Relaxed surfaces of MoO3 (P63/m)

Miller indices refer to the conventional cell with roughly a = 10.6 Å, c = 3.7 Å. A slab's termination, or an adsorbate's site, needn't be the most stable one. Unless it was free, the lattice is the bulk crystal's, which may come from another functional.

A (10-10) slab (12 Mo and 36 O atoms), relaxed in r2SCAN+rVV10+U with the first 28 atoms held:
48
Lattice="3.6979 0 0 0 10.5895 0 0 0 33.6045" pbc="T T F"
O 2.773 9.452 11.862
O 2.773 6.817 12.359
O 2.773 1.532 12.545
O 0.924 3.942 12.456
Mo 2.773 8.294 13.137
O 0.924 8.365 13.776
Mo 0.924 4.006 14.125
O 0.924 1.807 14.5
O 2.773 3.488 14.506
O 0.924 5.689 14.49
O 2.773 10.195 14.516
Mo 2.773 1.288 14.881
O 2.773 7.519 15.23
Mo 0.924 7.59 15.869
O 2.773 1.353 16.55
O 0.924 3.763 16.461
O 0.924 9.068 16.647
O 0.924 6.432 17.144
Mo 0.924 4.288 18.1
O 2.773 4.877 18.359
O 0.924 2.875 18.991
O 2.773 7.715 19.186
O 0.924 5.713 19.818
Mo 2.773 6.302 20.076
O 2.773 4.157 21.033
O 2.773 1.522 21.53
O 0.924 9.236 21.627
O 2.773 6.827 21.716
O 0.924 9.287 7.357
Mo 0.924 9.522 9.017
O 2.773 10.207 9.239
O 0.924 8 9.719
O 2.773 2.494 10.039
O 0.924 0.488 10.598
Mo 2.773 1.058 10.887
Mo 2.773 2.994 22.313
O 0.924 3.081 22.916
Mo 0.924 9.254 23.285
O 2.773 4.921 23.69
O 0.924 0.305 23.763
O 0.924 7.153 23.789
O 2.773 8.785 23.784
Mo 2.773 6.573 24.122
O 2.773 2.248 24.396
Mo 0.924 2.35 25.097
O 0.924 3.875 25.804
O 2.773 6.578 25.788
O 0.924 1.271 26.385

A (21-31) slab (30 Mo and 90 O atoms), relaxed in r2SCAN+rVV10+U:
120
Lattice="11.2166 0 0 2.5605 12.6601 0 0 0 27.7931" pbc="T T F"
O 2.893 3.24 7.31
O 5.232 0.504 7.431
O 0.629 0.424 7.701
O 7.494 1.939 7.941
O 4.207 10.558 7.96
O 10.561 9.015 8.063
O 10.274 11.734 8.074
Mo 6.662 0.523 8.333
O 4.2 5.368 8.562
O 7.223 10.344 8.552
O 12.716 11.093 8.571
O 5.172 8.215 8.674
Mo 3.181 11.79 8.75
Mo 3.044 3.436 8.957
Mo 11.096 10.191 9.114
Mo 5.738 10.025 9.273
Mo 4.452 6.785 9.543
O 2.293 2.036 9.633
O 4.788 3.035 9.748
O 1.927 4.743 9.666
O 5.066 11.922 9.754
O 6.223 0.642 10.252
O 10.312 2.611 10.254
O 10.928 6.176 10.341
O 2.762 7.255 10.278
O 11.998 9.237 10.298
O 9.828 10.786 10.431
O 0.313 0.117 10.5
O 3.287 10.023 10.46
O 5.535 6.352 10.743
O 7.208 3.19 10.916
O 6.076 9.624 10.872
Mo 5.788 2.341 11.101
Mo 12.356 5.729 11.076
O 8.812 0.577 11.162
Mo 2.329 0.367 11.337
Mo 10.336 1.376 11.379
O 3.909 1.067 11.497
Mo 2.569 8.854 11.53
Mo 9.434 11.893 11.857
O 1.157 1.736 12.158
O 11.921 4.488 12.186
O 3.325 5.378 12.184
O 12.477 7.274 12.296
O 7.966 11.285 12.36
O 3.869 8.412 12.49
O 4.82 11.868 12.533
O 6.5 1.112 12.647
O 5.038 3.146 12.651
O 10 8.433 12.705
O 12.662 9.721 12.849
O 9.104 5.079 12.854
O 10.169 2.497 13.029
O 10.568 11.414 13.072
O 13.112 12.506 13.152
O 5.714 5.729 13.387
Mo 4.327 4.805 13.465
Mo 11.32 8.063 13.663
Mo 1.011 2.75 13.82
O 7.498 3.219 13.894
O 2.622 3.375 13.9
Mo 9.109 3.844 13.973
Mo 12.577 11.192 14.13
Mo 5.793 1.79 14.328
O 4.405 0.865 14.406
O 10.785 6.748 14.641
O 2.112 7.841 14.721
O 11.167 4.098 14.764
O 1.015 1.515 14.939
O 11.235 9.533 14.944
O 5.082 3.448 15.142
O 3.619 5.482 15.146
O 2.68 10.821 15.088
O 7.861 7.387 15.261
O 8.811 10.842 15.303
O 4.714 7.97 15.433
O 11.419 11.981 15.497
O 6.795 1.216 15.609
O 9.415 2.106 15.607
O 8.963 4.858 15.635
Mo 3.246 7.361 15.936
O 6.21 5.527 16.296
Mo 10.111 10.4 16.263
Mo 11 5.218 16.415
Mo 7.791 6.227 16.457
O 1.308 6.017 16.631
Mo 8.981 0.865 16.717
Mo 4.332 4.253 16.692
O 2.912 3.404 16.877
O 6.605 9.631 16.921
O 4.585 0.243 17.05
O 9.807 6.477 17.293
O 9.394 9.231 17.333
O 2.852 8.468 17.362
O 10.408 0.418 17.452
O 11.024 3.984 17.539
O 3.896 5.952 17.541
O 11.899 10.017 17.496
O 9.919 12 17.515
O 5.331 3.56 18.045
O 7.614 7.332 18.039
O 8.192 1.851 18.127
O 7.827 4.558 18.16
Mo 8.228 12.469 18.25
Mo 6.942 9.23 18.521
Mo 12.801 9.063 18.679
Mo 7.076 3.158 18.836
Mo 9.499 7.464 19.043
O 7.508 11.04 19.119
O 5.92 1.226 19.231
O 11.181 8.161 19.222
O 5.458 8.91 19.241
Mo 3.458 6.071 19.46
O 2.406 7.521 19.72
O 2.119 10.239 19.73
O 8.474 8.696 19.833
O 2.626 4.655 19.852
O 9.49 6.17 20.092
O 4.887 6.09 20.362
O 7.227 3.355 20.484

A (10-11) slab (24 Mo and 72 O atoms), relaxed in r2SCAN+rVV10+U:
96
Lattice="10.5895 0 0 5.2947 9.8882 0 0 0 28.1144" pbc="T T F"
O 7.344 6.592 6.619
O 3.825 0.029 7.166
O 2.43 4.187 7.492
O 5.123 5.575 7.549
O 13.389 6.823 7.796
O 5.851 1.583 7.922
Mo 6.931 5.889 8.074
Mo 3.575 4.98 8.416
O 11.763 8.961 8.436
Mo 10.04 9.722 8.548
O 6.968 4.036 8.556
O 8.817 5.767 8.577
O 4.406 3.672 9.21
Mo 13.075 7.878 9.18
O 14.43 8.859 9.187
Mo 6.283 2.51 9.347
O 9.295 8.367 9.318
O 6.658 6.97 9.517
O 11.278 6.588 9.698
O 7.656 1.719 9.899
O 4.749 1.082 10.039
O 13.804 6.028 10.051
Mo 9.644 6.203 10.129
O 9.717 4.737 10.94
O 6.658 9.347 10.856
O 12.84 8.01 11.199
O 5.705 2.99 11.269
Mo 6.566 7.752 11.338
O 8.74 7.254 11.507
O 2.838 2.334 11.63
O 4.897 7.468 11.601
Mo 4.26 1.509 11.922
O 6.792 5.497 11.999
Mo 13.604 6.117 12.028
O 6.392 0.553 12.198
O 12.13 5.375 12.277
O 9.045 0.18 12.365
O 4.168 4.918 12.469
O 9.051 9.833 12.455
Mo 12.888 9.294 12.648
Mo 6.298 4.019 12.769
O 7.727 3.244 13.156
O 7.102 8.009 13.213
O 10.963 7.99 13.187
Mo 9.277 7.685 13.363
O 4.872 2.394 13.538
O 13.652 7.381 13.496
O 9.204 6.159 14.041
O 1.386 0.755 14.074
O 5.718 4.521 14.576
O 12.821 9.422 14.618
Mo 6.607 9.118 14.751
O 4.922 8.812 14.927
O 8.782 8.793 14.901
O 2.863 3.671 14.958
Mo 4.292 2.896 15.346
Mo 13.586 7.509 15.467
O 6.422 1.996 15.645
O 12.134 6.734 15.749
O 6.833 6.969 15.659
O 9.048 1.54 15.837
O 4.198 6.361 15.917
Mo 7.575 0.798 16.086
O 3.797 1.418 16.115
Mo 6.33 5.406 16.193
O 7.752 4.58 16.484
O 10.987 9.335 16.513
O 7.144 9.548 16.608
O 4.884 3.924 16.846
Mo 9.318 9.051 16.777
O 13.634 8.792 16.915
O 11.462 2.177 17.175
O 9.226 7.456 17.258
Mo 0.945 0.711 17.985
O 7.375 0.887 18.063
O 5.841 5.833 18.075
O 2.933 5.196 18.216
O 9.901 0.327 18.417
O 9.226 9.832 18.597
Mo 4.306 4.405 18.768
O 6.59 8.435 18.796
O 6.184 3.243 18.905
O 12.044 7.943 18.927
Mo 13.398 8.925 18.934
O 1.772 1.148 19.537
O 3.621 2.878 19.558
Mo 5.844 7.08 19.566
Mo 7.014 1.934 19.699
O 14.711 7.842 19.678
Mo 3.659 1.025 20.04
O 4.738 5.332 20.193
O 7.79 0.091 20.319
O 5.466 1.339 20.565
O 8.16 2.728 20.622
O 6.765 6.885 20.949
O 3.246 0.323 21.496

A (11-20) slab (12 Mo and 36 O atoms), relaxed in r2SCAN+rVV10+U with the first 21 atoms held:
48
Lattice="3.6979 0 0 0 18.3415 0 0 0 27.9836" pbc="T T F"
O 0.924 13.029 11.934
Mo 2.773 12.39 12.005
O 0.924 9.073 12.13
O 2.773 0.097 12.585
Mo 0.924 15.122 12.709
O 2.773 14.483 12.78
O 0.924 4.583 13.198
O 2.773 2.628 13.473
O 2.773 11.612 13.483
Mo 2.773 4.963 13.716
O 2.773 6.632 13.651
O 0.924 16.397 13.867
Mo 2.773 0.988 13.998
O 0.924 0.73 14.587
O 0.924 13.743 14.61
O 2.773 4.598 15.399
O 2.773 17.612 15.423
Mo 0.924 17.354 16.011
O 2.773 1.945 16.142
Mo 0.924 13.378 16.293
O 0.924 11.709 16.358
O 2.773 9.207 7.063
O 2.773 11.683 8.049
Mo 2.773 10.063 8.498
O 0.924 9.75 9.139
O 0.924 4.43 9.311
O 2.773 8.402 10.041
Mo 0.924 8.24 10.687
O 2.773 11.198 10.784
Mo 0.924 4.126 10.964
O 0.924 2.451 11.099
O 0.924 6.581 11.082
O 0.924 15.877 11.222
O 2.773 4.572 11.522
O 0.924 6.973 16.509
O 0.924 15.704 16.519
O 2.773 13.725 16.819
Mo 2.773 3.217 17.311
O 0.924 3.853 17.283
O 0.924 18.221 17.436
Mo 0.924 5.992 17.868
O 2.773 5.293 18.02
O 0.924 13.798 18.443
O 2.773 2.425 18.78
Mo 2.773 14.286 18.975
O 2.773 15.956 19.106
O 0.924 7.017 19.196
O 2.773 13.682 20.537
